Relaxed structures: C2/c Cu6Sn5(100) on Fm-3m HfO2(110)

1 cell of Cu6Sn5(100) on 4 of HfO2(110), with [010] along [1-10]; the film is strained by +2.6% and −1.6% in the plane and −0.2% along its normal. The learned potential PET-MAD placed the film on the substrate, for up to three pairs of terminations. DFT then relaxed up to 6 Å on each side of the interface, with the rest of the substrate held and the rest of the film rigid, and the same atoms of each slab alone.

The interface (36 Cu, 44 Hf, 88 O and 30 Sn atoms), relaxed in r2SCAN+rVV10:
198
Lattice="7.1247 0 0 0 10.0759 0 0 0 48" pbc="T T F"
O 1.782 1.212 6.584
O 5.344 1.212 6.584
O 1.782 3.824 6.581
O 5.344 3.824 6.581
O 1.782 6.25 6.584
O 5.344 6.25 6.584
O 1.782 8.862 6.581
O 5.344 8.862 6.581
Hf 0.001 5.034 6.839
Hf 3.563 5.034 6.839
Hf 0.001 10.072 6.839
Hf 3.563 10.072 6.839
Hf 1.783 2.517 8.236
Hf 5.345 2.517 8.236
Hf 1.783 7.554 8.236
Hf 5.345 7.554 8.236
O 0.001 1.262 8.408
O 3.563 1.262 8.408
O 0.002 3.763 8.407
O 3.564 3.763 8.407
O 0.001 6.3 8.408
O 3.563 6.3 8.408
O 0.002 8.801 8.407
O 3.564 8.801 8.407
O 1.782 1.262 10.188
O 5.344 1.262 10.188
O 1.782 3.783 10.188
O 5.344 3.783 10.188
O 1.782 6.3 10.188
O 5.344 6.3 10.188
O 1.782 8.821 10.188
O 5.344 8.821 10.188
Hf 3.561 0 10.26
Hf 7.124 0 10.26
Hf 3.561 5.038 10.26
Hf 7.124 5.038 10.26
O 0 1.259 11.974
O 3.562 1.259 11.974
Hf 1.781 2.519 11.974
Hf 5.343 2.519 11.974
O 0 3.779 11.974
O 3.562 3.779 11.974
O 0 6.297 11.974
O 3.562 6.297 11.974
Hf 1.781 7.557 11.974
Hf 5.343 7.557 11.974
O 0 8.816 11.974
O 3.562 8.816 11.974
Hf 0 0 13.755
Hf 3.562 0 13.755
O 1.781 1.259 13.755
O 5.343 1.259 13.755
O 1.781 3.779 13.755
O 5.343 3.779 13.755
Hf 0 5.038 13.755
Hf 3.562 5.038 13.755
O 1.781 6.297 13.755
O 5.343 6.297 13.755
O 1.781 8.816 13.755
O 5.343 8.816 13.755
O 0 1.259 15.536
O 3.562 1.259 15.536
Hf 1.781 2.519 15.536
Hf 5.343 2.519 15.536
O 0 3.779 15.536
O 3.562 3.779 15.536
O 0 6.297 15.536
O 3.562 6.297 15.536
Hf 1.781 7.557 15.536
Hf 5.343 7.557 15.536
O 0 8.816 15.536
O 3.562 8.816 15.536
Hf 0 0 17.317
Hf 3.562 0 17.317
O 1.781 1.259 17.317
O 5.343 1.259 17.317
O 1.781 3.779 17.317
O 5.343 3.779 17.317
Hf 0 5.038 17.317
Hf 3.562 5.038 17.317
O 1.781 6.297 17.317
O 5.343 6.297 17.317
O 1.781 8.816 17.317
O 5.343 8.816 17.317
O 0 1.259 19.098
O 3.562 1.259 19.098
Hf 1.781 2.519 19.098
Hf 5.343 2.519 19.098
O 0 3.779 19.098
O 3.562 3.779 19.098
O 0 6.297 19.098
O 3.562 6.297 19.098
Hf 1.781 7.557 19.098
Hf 5.343 7.557 19.098
O 0 8.816 19.098
O 3.562 8.816 19.098
Hf 7.106 0.009 20.834
O 1.782 3.998 20.845
Hf 3.581 5.047 20.834
O 1.781 9.036 20.845
Hf 3.566 0.055 20.862
O 1.879 1.468 20.938
O 5.329 1.483 20.89
O 5.357 3.979 20.926
Hf 7.121 5.093 20.862
O 1.683 6.506 20.938
O 5.358 6.52 20.89
O 5.33 9.017 20.926
O 7.116 1.107 22.592
O 3.571 6.144 22.592
O 0.082 3.615 22.693
O 3.567 3.609 22.659
O 7.12 8.647 22.659
O 3.481 8.653 22.693
O 3.762 1.091 22.789
Hf 1.83 2.459 22.786
Hf 5.401 2.519 22.803
O 6.925 6.129 22.789
Hf 1.732 7.497 22.786
Hf 5.286 7.557 22.803
Hf 3.481 5.002 24.276
Hf 0.081 10.04 24.276
O 1.809 1.201 24.377
O 5.339 4.092 24.435
Hf 0.172 4.896 24.369
O 1.753 6.239 24.377
O 5.348 9.13 24.434
Hf 3.39 9.934 24.368
O 1.823 3.762 24.51
O 1.739 8.799 24.51
O 5.82 1.583 24.645
O 4.868 6.621 24.645
Sn 6.443 2.066 26.642
Cu 5.254 4.367 26.551
Sn 4.244 7.104 26.641
Cu 5.433 9.405 26.551
Sn 3.111 0.175 27.477
Cu 1.771 2.569 27.521
Cu 3.014 5.023 27.492
Sn 0.451 5.212 27.476
Cu 1.792 7.606 27.521
Cu 0.548 10.061 27.493
Sn 4.157 2.954 28.618
Sn 6.53 7.992 28.617
Cu 5.478 0.6 28.689
Cu 5.209 5.638 28.688
Cu 1.726 3.982 29.538
Cu 1.837 9.02 29.537
Sn 0.661 1.44 29.837
Sn 2.901 6.478 29.836
Sn 6.453 4.406 30.572
Sn 4.235 9.444 30.572
Cu 5.338 1.962 30.796
Cu 5.349 7 30.795
Cu 1.953 0.201 31.747
Sn 2.913 2.886 31.703
Cu 1.609 5.239 31.747
Sn 0.649 7.925 31.703
Cu 4.17 0.849 32.849
Sn 6.75 0.849 32.848
Cu 5.344 3.368 32.849
Sn 3.935 5.887 32.848
Cu 6.516 5.886 32.848
Cu 5.343 8.403 32.85
Cu 1.951 1.494 33.953
Sn 0.649 3.849 33.998
Cu 1.61 6.532 33.952
Sn 2.912 8.888 33.997
Cu 5.324 4.781 34.935
Cu 5.364 9.818 34.934
Sn 4.259 2.3 35.149
Sn 6.428 7.335 35.149
Sn 0.696 0.237 35.948
Sn 2.864 5.275 35.947
Cu 1.8 2.792 36.161
Cu 1.761 7.832 36.161
Cu 5.562 1.053 37.088
Sn 6.513 3.783 37.121
Cu 5.124 6.09 37.087
Sn 4.178 8.821 37.122
Cu 0.675 1.713 38.198
Cu 2.887 6.752 38.198
Sn 3.274 1.672 38.296
Cu 1.846 4.156 38.257
Sn 0.289 6.711 38.295
Cu 1.714 9.194 38.256
Cu 5.611 2.404 39.224
Cu 5.077 7.441 39.224
Sn 4.183 4.824 39.512
Sn 6.506 9.865 39.517
Cu 1.915 0.546 40.274
Cu 1.646 5.586 40.273
Sn 0.998 3.008 40.644
Sn 2.559 8.048 40.643
Cu 5.705 3.749 41.266
Cu 4.976 8.789 41.264
Sn 4.29 1.342 41.359
Sn 6.394 6.382 41.357

The strained slab of C2/c Cu6Sn5(100) alone (36 Cu and 30 Sn atoms), relaxed in r2SCAN+rVV10:
66
Lattice="7.1247 0 0 0 10.0759 0 0 0 28.8" pbc="T T F"
Sn 6.229 2.036 6.846
Sn 4.476 7.074 6.845
Cu 5.263 4.465 7.213
Cu 5.441 9.503 7.213
Sn 3.087 0.189 7.844
Sn 0.493 5.227 7.844
Cu 0.544 0.264 8.145
Cu 1.609 2.599 8.15
Cu 3.036 5.302 8.145
Cu 1.97 7.637 8.149
Sn 4.119 3.091 9.134
Sn 6.585 8.129 9.134
Cu 5.448 0.807 9.255
Cu 5.257 5.846 9.255
Cu 1.771 4.151 10.124
Cu 1.81 9.189 10.124
Sn 0.641 1.628 10.445
Sn 2.939 6.666 10.445
Sn 6.459 4.567 11.138
Sn 4.246 9.605 11.139
Cu 5.308 2.134 11.385
Cu 5.397 7.172 11.385
Cu 1.962 0.343 12.343
Sn 2.922 3.029 12.3
Cu 1.618 5.382 12.344
Sn 0.658 8.068 12.299
Cu 4.178 0.992 13.446
Sn 6.759 0.992 13.445
Cu 5.353 3.51 13.446
Sn 3.944 6.029 13.445
Cu 6.525 6.029 13.445
Cu 5.352 8.545 13.446
Cu 1.959 1.636 14.549
Cu 1.619 6.675 14.548
Sn 0.658 3.992 14.594
Sn 2.921 9.03 14.593
Cu 5.332 4.924 15.532
Cu 5.372 9.96 15.53
Sn 4.268 2.442 15.746
Sn 6.437 7.478 15.745
Sn 0.705 0.38 16.545
Sn 2.873 5.417 16.543
Cu 1.809 2.934 16.757
Cu 1.77 7.974 16.758
Cu 5.571 1.195 17.685
Sn 6.522 3.925 17.717
Cu 5.133 6.233 17.683
Sn 4.187 8.963 17.718
Cu 0.684 1.855 18.794
Cu 2.896 6.894 18.794
Sn 3.282 1.814 18.893
Cu 1.855 4.298 18.854
Sn 0.298 6.853 18.891
Cu 1.723 9.336 18.853
Cu 5.62 2.546 19.82
Cu 5.086 7.583 19.82
Sn 4.192 4.966 20.108
Sn 6.515 10.007 20.113
Cu 1.924 0.688 20.871
Cu 1.655 5.728 20.869
Sn 1.007 3.151 21.241
Sn 2.568 8.19 21.239
Cu 5.714 3.891 21.862
Cu 4.984 8.931 21.86
Sn 4.299 1.484 21.956
Sn 6.403 6.524 21.953

The interface (36 Cu, 44 Hf, 88 O and 30 Sn atoms), relaxed in r2SCAN+rVV10:
198
Lattice="7.1247 0 0 0 10.0759 0 0 0 48" pbc="T T F"
O 1.782 3.824 6.548
O 5.344 3.824 6.548
O 1.782 8.862 6.548
O 5.344 8.862 6.548
O 1.782 1.212 6.55
O 5.344 1.212 6.55
O 1.782 6.25 6.55
O 5.344 6.25 6.55
Hf 0.001 5.034 6.805
Hf 3.563 5.034 6.805
Hf 0.001 10.072 6.805
Hf 3.563 10.072 6.805
Hf 1.783 2.517 8.203
Hf 5.345 2.517 8.203
Hf 1.783 7.554 8.203
Hf 5.345 7.554 8.203
O 0.001 1.262 8.375
O 3.563 1.262 8.375
O 0.002 3.763 8.374
O 3.564 3.763 8.374
O 0.001 6.3 8.375
O 3.563 6.3 8.375
O 0.002 8.801 8.374
O 3.564 8.801 8.374
Hf 3.561 0 10.226
Hf 7.124 0 10.226
O 1.782 1.262 10.155
O 5.344 1.262 10.155
O 1.782 3.783 10.155
O 5.344 3.783 10.155
Hf 3.561 5.038 10.226
Hf 7.124 5.038 10.226
O 1.782 6.3 10.155
O 5.344 6.3 10.155
O 1.782 8.821 10.155
O 5.344 8.821 10.155
O 0 1.259 11.94
O 3.562 1.259 11.94
Hf 1.781 2.519 11.94
Hf 5.343 2.519 11.94
O 0 3.779 11.94
O 3.562 3.779 11.94
O 0 6.297 11.94
O 3.562 6.297 11.94
Hf 1.781 7.557 11.94
Hf 5.343 7.557 11.94
O 0 8.816 11.94
O 3.562 8.816 11.94
Hf 0 0 13.721
Hf 3.562 0 13.721
O 1.781 1.259 13.721
O 5.343 1.259 13.721
O 1.781 3.779 13.721
O 5.343 3.779 13.721
Hf 0 5.038 13.721
Hf 3.562 5.038 13.721
O 1.781 6.297 13.721
O 5.343 6.297 13.721
O 1.781 8.816 13.721
O 5.343 8.816 13.721
O 0 1.259 15.503
O 3.562 1.259 15.503
Hf 1.781 2.519 15.503
Hf 5.343 2.519 15.503
O 0 3.779 15.503
O 3.562 3.779 15.503
O 0 6.297 15.503
O 3.562 6.297 15.503
Hf 1.781 7.557 15.503
Hf 5.343 7.557 15.503
O 0 8.816 15.503
O 3.562 8.816 15.503
Hf 0 0 17.284
Hf 3.562 0 17.284
O 1.781 1.259 17.284
O 5.343 1.259 17.284
O 1.781 3.779 17.284
O 5.343 3.779 17.284
Hf 0 5.038 17.284
Hf 3.562 5.038 17.284
O 1.781 6.297 17.284
O 5.343 6.297 17.284
O 1.781 8.816 17.284
O 5.343 8.816 17.284
O 0 1.259 19.065
O 3.562 1.259 19.065
Hf 1.781 2.519 19.065
Hf 5.343 2.519 19.065
O 0 3.779 19.065
O 3.562 3.779 19.065
O 0 6.297 19.065
O 3.562 6.297 19.065
Hf 1.781 7.557 19.065
Hf 5.343 7.557 19.065
O 0 8.816 19.065
O 3.562 8.816 19.065
Hf 3.603 -0.001 20.794
O 1.805 1.038 20.823
Hf 3.547 4.979 20.836
Hf 7.084 5.037 20.794
O 1.757 6.076 20.824
Hf 0.015 10.016 20.835
O 5.383 1.061 20.872
O 1.887 3.56 20.904
O 5.307 3.559 20.868
O 5.304 6.098 20.871
O 1.676 8.598 20.903
O 5.38 8.597 20.868
O 7.12 3.922 22.529
O 3.567 8.96 22.529
O 3.638 1.402 22.625
O 7.049 6.44 22.625
O 0.125 1.415 22.666
O 3.438 6.452 22.666
Hf 5.441 2.514 22.758
Hf 1.892 2.574 22.759
O 3.722 3.929 22.788
Hf 1.671 7.611 22.759
Hf 5.246 7.552 22.758
O 6.965 8.967 22.787
Hf 7.108 5.003 24.231
Hf 3.579 10.04 24.231
Hf 0.296 0.163 24.352
O 5.427 0.868 24.434
O 1.729 3.824 24.37
Hf 3.266 5.2 24.353
O 5.26 5.906 24.434
O 1.834 8.862 24.37
O 1.956 1.272 24.465
O 1.607 6.31 24.465
O 5.894 3.362 24.588
O 4.793 8.4 24.588
Sn 4.49 3.187 26.342
Sn 6.202 8.225 26.342
Cu 5.576 0.838 26.488
Cu 5.116 5.876 26.488
Sn 0.842 1.769 27.268
Sn 2.725 6.807 27.267
Cu 2.042 4.085 27.495
Cu 1.527 9.122 27.498
Sn 6.76 4.746 28.255
Sn 3.932 9.785 28.256
Cu 5.491 2.234 28.556
Cu 4.168 4.848 28.597
Cu 5.2 7.273 28.556
Cu 6.524 9.885 28.597
Cu 1.66 0.424 29.581
Cu 1.907 5.46 29.58
Sn 3.017 2.725 29.654
Sn 0.55 7.761 29.653
Cu 5.426 3.721 30.555
Cu 5.268 8.759 30.556
Sn 6.465 1.207 30.812
Sn 4.228 6.245 30.812
Sn 0.7 4.191 31.547
Sn 2.868 9.228 31.545
Cu 1.764 1.71 31.76
Cu 1.804 6.746 31.759
Sn 4.215 2.642 32.698
Cu 5.518 4.993 32.743
Sn 6.479 7.679 32.699
Cu 5.175 10.032 32.743
Sn 0.376 0.604 33.844
Cu 2.957 0.603 33.844
Cu 1.784 3.12 33.846
Cu 0.611 5.642 33.845
Sn 3.191 5.642 33.844
Cu 1.785 8.16 33.845
Cu 5.176 1.249 34.947
Cu 5.516 6.286 34.948
Sn 6.478 3.604 34.992
Sn 4.214 8.642 34.993
Cu 1.804 4.534 35.93
Cu 1.764 9.574 35.931
Sn 2.869 2.052 36.144
Sn 0.7 7.092 36.145
Sn 4.232 5.021 36.911
Sn 6.462 10.058 36.91
Cu 5.284 2.513 37.127
Cu 5.408 7.552 37.127
Cu 1.658 0.793 38.14
Sn 0.571 3.546 38.104
Cu 1.91 5.833 38.141
Sn 3.002 8.583 38.103
Cu 6.506 1.418 39.111
Cu 5.212 3.955 39.148
Cu 4.189 6.456 39.111
Cu 5.481 8.996 39.151
Sn 3.895 1.558 39.478
Sn 6.8 6.601 39.479
Cu 1.456 2.195 40.255
Cu 2.118 7.233 40.257
Sn 2.698 4.512 40.525
Sn 0.873 9.551 40.527
Cu 5.536 0.323 41.163
Cu 5.162 5.359 41.16
Sn 6.215 2.916 41.476
Sn 4.485 7.951 41.478

The strained slab of C2/c Cu6Sn5(100) alone (36 Cu and 30 Sn atoms), relaxed in r2SCAN+rVV10:
66
Lattice="7.1247 0 0 0 10.0759 0 0 0 28.8" pbc="T T F"
Sn 4.559 3.329 6.79
Sn 6.133 8.368 6.79
Cu 5.535 0.89 7.113
Cu 5.157 5.928 7.113
Sn 0.867 1.736 7.67
Sn 2.702 6.775 7.67
Cu 2.115 4.04 8.027
Cu 1.453 9.078 8.028
Sn 6.796 4.712 8.8
Sn 3.897 9.751 8.801
Cu 5.479 2.269 9.126
Cu 5.213 7.307 9.126
Cu 4.174 4.842 9.151
Cu 6.519 9.879 9.152
Cu 1.66 0.455 10.099
Cu 1.907 5.491 10.1
Sn 3.006 2.726 10.181
Sn 0.562 7.763 10.18
Cu 5.427 3.726 11.119
Cu 5.266 8.764 11.12
Sn 6.463 1.214 11.366
Sn 4.23 6.252 11.366
Sn 0.7 4.195 12.098
Sn 2.868 9.232 12.096
Cu 1.764 1.714 12.311
Cu 1.804 6.75 12.31
Sn 4.215 2.646 13.249
Cu 5.519 4.997 13.294
Sn 6.479 7.683 13.25
Cu 5.175 10.036 13.294
Sn 0.376 0.608 14.395
Cu 2.957 0.607 14.395
Cu 1.784 3.124 14.397
Cu 0.611 5.646 14.396
Sn 3.191 5.646 14.395
Cu 1.785 8.164 14.396
Cu 5.176 1.253 15.498
Sn 6.478 3.608 15.544
Cu 5.516 6.29 15.499
Sn 4.214 8.646 15.544
Cu 1.805 4.538 16.481
Cu 1.765 9.578 16.482
Sn 2.869 2.056 16.695
Sn 0.7 7.096 16.696
Sn 4.232 5.024 17.463
Sn 6.462 10.062 17.461
Cu 5.284 2.517 17.678
Cu 5.409 7.556 17.678
Cu 1.658 0.797 18.691
Sn 0.572 3.55 18.655
Cu 1.91 5.837 18.692
Sn 3.002 8.587 18.654
Cu 6.506 1.422 19.662
Cu 5.212 3.959 19.699
Cu 4.189 6.46 19.662
Cu 5.481 9 19.702
Sn 3.896 1.562 20.029
Sn 6.8 6.605 20.03
Cu 1.456 2.198 20.806
Cu 2.119 7.237 20.808
Sn 2.698 4.516 21.076
Sn 0.873 9.555 21.078
Cu 5.537 0.326 21.714
Cu 5.162 5.363 21.711
Sn 6.215 2.92 22.027
Sn 4.485 7.955 22.029

The interface (36 Cu, 44 Hf, 88 O and 30 Sn atoms), relaxed in r2SCAN+rVV10:
198
Lattice="7.1247 0 0 0 10.0759 0 0 0 50.4" pbc="T T F"
O 1.782 1.212 7.429
O 5.344 1.212 7.429
O 1.782 3.824 7.427
O 5.344 3.824 7.427
O 1.782 6.25 7.429
O 5.344 6.25 7.429
O 1.782 8.862 7.427
O 5.344 8.862 7.427
Hf 0.001 5.034 7.684
Hf 3.563 5.034 7.684
Hf 0.001 10.072 7.684
Hf 3.563 10.072 7.684
Hf 1.783 2.517 9.082
Hf 5.345 2.517 9.082
Hf 1.783 7.554 9.082
Hf 5.345 7.554 9.082
O 0.001 1.262 9.254
O 3.563 1.262 9.254
O 0.002 3.763 9.253
O 3.564 3.763 9.253
O 0.001 6.3 9.254
O 3.563 6.3 9.254
O 0.002 8.801 9.253
O 3.564 8.801 9.253
O 1.782 1.262 11.034
O 5.344 1.262 11.034
O 1.782 3.783 11.034
O 5.344 3.783 11.034
O 1.782 6.3 11.034
O 5.344 6.3 11.034
O 1.782 8.821 11.034
O 5.344 8.821 11.034
Hf 3.561 0 11.106
Hf 7.124 0 11.106
Hf 3.561 5.038 11.106
Hf 7.124 5.038 11.106
O 0 1.259 12.819
O 3.562 1.259 12.819
Hf 1.781 2.519 12.819
Hf 5.343 2.519 12.819
O 0 3.779 12.819
O 3.562 3.779 12.819
O 0 6.297 12.819
O 3.562 6.297 12.819
Hf 1.781 7.557 12.819
Hf 5.343 7.557 12.819
O 0 8.816 12.819
O 3.562 8.816 12.819
Hf 0 0 14.601
Hf 3.562 0 14.601
O 1.781 1.259 14.601
O 5.343 1.259 14.601
O 1.781 3.779 14.601
O 5.343 3.779 14.601
Hf 0 5.038 14.601
Hf 3.562 5.038 14.601
O 1.781 6.297 14.601
O 5.343 6.297 14.601
O 1.781 8.816 14.601
O 5.343 8.816 14.601
O 0 1.259 16.382
O 3.562 1.259 16.382
Hf 1.781 2.519 16.382
Hf 5.343 2.519 16.382
O 0 3.779 16.382
O 3.562 3.779 16.382
O 0 6.297 16.382
O 3.562 6.297 16.382
Hf 1.781 7.557 16.382
Hf 5.343 7.557 16.382
O 0 8.816 16.382
O 3.562 8.816 16.382
Hf 0 0 18.163
Hf 3.562 0 18.163
O 1.781 1.259 18.163
O 5.343 1.259 18.163
O 1.781 3.779 18.163
O 5.343 3.779 18.163
Hf 0 5.038 18.163
Hf 3.562 5.038 18.163
O 1.781 6.297 18.163
O 5.343 6.297 18.163
O 1.781 8.816 18.163
O 5.343 8.816 18.163
O 0 1.259 19.944
O 3.562 1.259 19.944
Hf 1.781 2.519 19.944
Hf 5.343 2.519 19.944
O 0 3.779 19.944
O 3.562 3.779 19.944
O 0 6.297 19.944
O 3.562 6.297 19.944
Hf 1.781 7.557 19.944
Hf 5.343 7.557 19.944
O 0 8.816 19.944
O 3.562 8.816 19.944
O 1.776 1.036 21.53
O 1.787 6.074 21.531
O 5.351 3.702 21.658
Hf 0.045 5.027 21.712
Hf 3.52 5.023 21.709
O 5.338 8.74 21.658
Hf 0.042 10.061 21.709
Hf 3.517 10.065 21.712
O 5.348 1.169 21.812
O 5.336 6.206 21.812
O 1.776 3.611 21.877
O 1.783 8.649 21.878
Hf 5.338 2.517 23.426
O 0.14 6.447 23.447
Hf 5.347 7.553 23.427
O 0.139 1.418 23.483
O 3.42 1.41 23.451
O 3.422 6.457 23.487
O 3.753 3.943 23.638
O 6.931 8.98 23.642
O 6.94 3.94 23.661
O 3.746 8.979 23.658
Hf 1.795 2.712 23.855
Hf 1.765 7.749 23.854
Hf 3.583 0.232 25.217
Hf 7.103 0.252 25.217
O 5.307 1.509 25.158
Hf 3.581 5.287 25.218
Hf 7.1 5.273 25.217
O 5.383 6.547 25.159
O 1.808 4.09 25.304
O 1.757 9.128 25.303
O 1.813 1.459 25.475
O 1.738 6.496 25.474
O 5.309 4.221 25.842
O 5.367 9.26 25.843
Cu 5.512 4.378 27.737
Cu 5.154 9.415 27.738
Sn 6.58 1.771 27.989
Sn 4.084 6.81 27.988
Sn 0.826 4.962 28.553
Sn 2.717 9.999 28.553
Cu 1.791 2.46 29.001
Cu 1.75 7.498 29.002
Sn 4.259 3.237 29.709
Sn 6.407 8.275 29.709
Cu 5.158 0.564 29.928
Cu 5.508 5.603 29.927
Cu 1.799 3.914 30.944
Cu 1.741 8.952 30.945
Sn 0.343 1.342 30.988
Cu 2.959 1.278 30.978
Cu 0.582 6.316 30.979
Sn 3.198 6.379 30.987
Cu 5.145 1.981 32.064
Sn 6.468 4.287 32.081
Cu 5.519 7.018 32.065
Sn 4.196 9.324 32.08
Cu 1.75 0.22 33.016
Cu 1.79 5.256 33.014
Sn 2.854 2.774 33.229
Sn 0.685 7.814 33.23
Sn 6.415 0.713 34.027
Sn 4.247 5.752 34.029
Cu 5.312 3.27 34.242
Cu 5.351 8.306 34.241
Cu 1.598 1.517 35.225
Sn 0.637 4.203 35.18
Cu 1.941 6.554 35.225
Sn 2.902 9.24 35.181
Sn 3.924 2.165 36.326
Cu 6.505 2.164 36.326
Cu 5.332 4.681 36.328
Cu 4.158 7.203 36.327
Sn 6.739 7.203 36.326
Cu 5.333 9.721 36.327
Cu 1.599 2.81 37.429
Cu 1.939 7.847 37.43
Sn 0.637 0.127 37.475
Sn 2.901 5.165 37.474
Cu 5.369 1.022 38.4
Cu 5.293 6.06 38.4
Sn 6.44 3.625 38.647
Sn 4.223 8.663 38.649
Sn 2.929 1.541 39.347
Sn 0.61 6.58 39.348
Cu 1.764 4.094 39.63
Cu 1.772 9.133 39.63
Cu 5.224 2.354 40.538
Cu 5.442 7.393 40.539
Sn 6.565 0.104 40.679
Sn 4.1 5.143 40.68
Cu 1.958 0.578 41.64
Cu 3.01 2.915 41.628
Cu 1.585 5.617 41.639
Cu 0.531 7.955 41.626
Sn 0.463 3.06 41.825
Sn 3.076 8.096 41.828
Cu 5.217 3.72 42.589
Cu 5.448 8.756 42.59
Sn 4.4 1.078 42.923
Sn 6.269 6.116 42.925

The strained slab of C2/c Cu6Sn5(100) alone (36 Cu and 30 Sn atoms), relaxed in r2SCAN+rVV10:
66
Lattice="7.1247 0 0 0 10.0759 0 0 0 28.8" pbc="T T F"
Sn 6.343 1.71 6.824
Sn 4.305 6.747 6.824
Cu 5.639 4.328 6.95
Cu 5.01 9.365 6.95
Sn 2.596 0.023 7.515
Sn 0.929 5.061 7.515
Cu 1.623 2.471 7.963
Cu 1.902 7.509 7.962
Sn 4.154 3.265 8.728
Sn 6.497 8.304 8.727
Cu 5.097 0.627 9.005
Cu 5.554 5.666 9.006
Cu 1.792 3.955 9.936
Cu 1.735 8.992 9.937
Cu 2.897 1.311 10.01
Sn 0.294 1.366 9.963
Cu 0.629 6.349 10.011
Sn 3.232 6.406 9.963
Cu 5.118 2.005 11.112
Sn 6.474 4.314 11.114
Cu 5.534 7.042 11.112
Sn 4.177 9.352 11.114
Cu 1.744 0.239 12.044
Cu 1.784 5.276 12.043
Sn 2.848 2.793 12.258
Sn 0.679 7.834 12.258
Sn 6.409 0.733 13.056
Sn 4.241 5.771 13.057
Cu 5.306 3.29 13.27
Cu 5.345 8.326 13.27
Sn 0.631 4.222 14.209
Sn 2.895 9.259 14.21
Cu 1.592 1.536 14.253
Cu 1.935 6.573 14.253
Sn 3.918 2.184 15.355
Cu 6.498 2.183 15.355
Cu 5.326 4.7 15.356
Cu 4.152 7.222 15.356
Sn 6.733 7.222 15.355
Cu 5.327 9.741 15.356
Sn 0.631 0.146 16.504
Cu 1.592 2.829 16.458
Sn 2.895 5.185 16.503
Cu 1.933 7.866 16.459
Cu 5.363 1.042 17.429
Cu 5.287 6.079 17.428
Sn 6.434 3.645 17.676
Sn 4.216 8.682 17.677
Sn 2.923 1.561 18.375
Sn 0.604 6.599 18.377
Cu 1.758 4.113 18.658
Cu 1.766 9.152 18.658
Cu 5.218 2.373 19.567
Cu 5.436 7.413 19.568
Sn 6.559 0.123 19.708
Sn 4.094 5.163 19.709
Cu 1.952 0.597 20.668
Cu 3.003 2.934 20.656
Cu 1.579 5.636 20.668
Cu 0.525 7.974 20.654
Sn 0.457 3.08 20.854
Sn 3.07 8.115 20.856
Cu 5.211 3.739 21.618
Cu 5.442 8.775 21.618
Sn 4.394 1.097 21.951
Sn 6.263 6.135 21.954
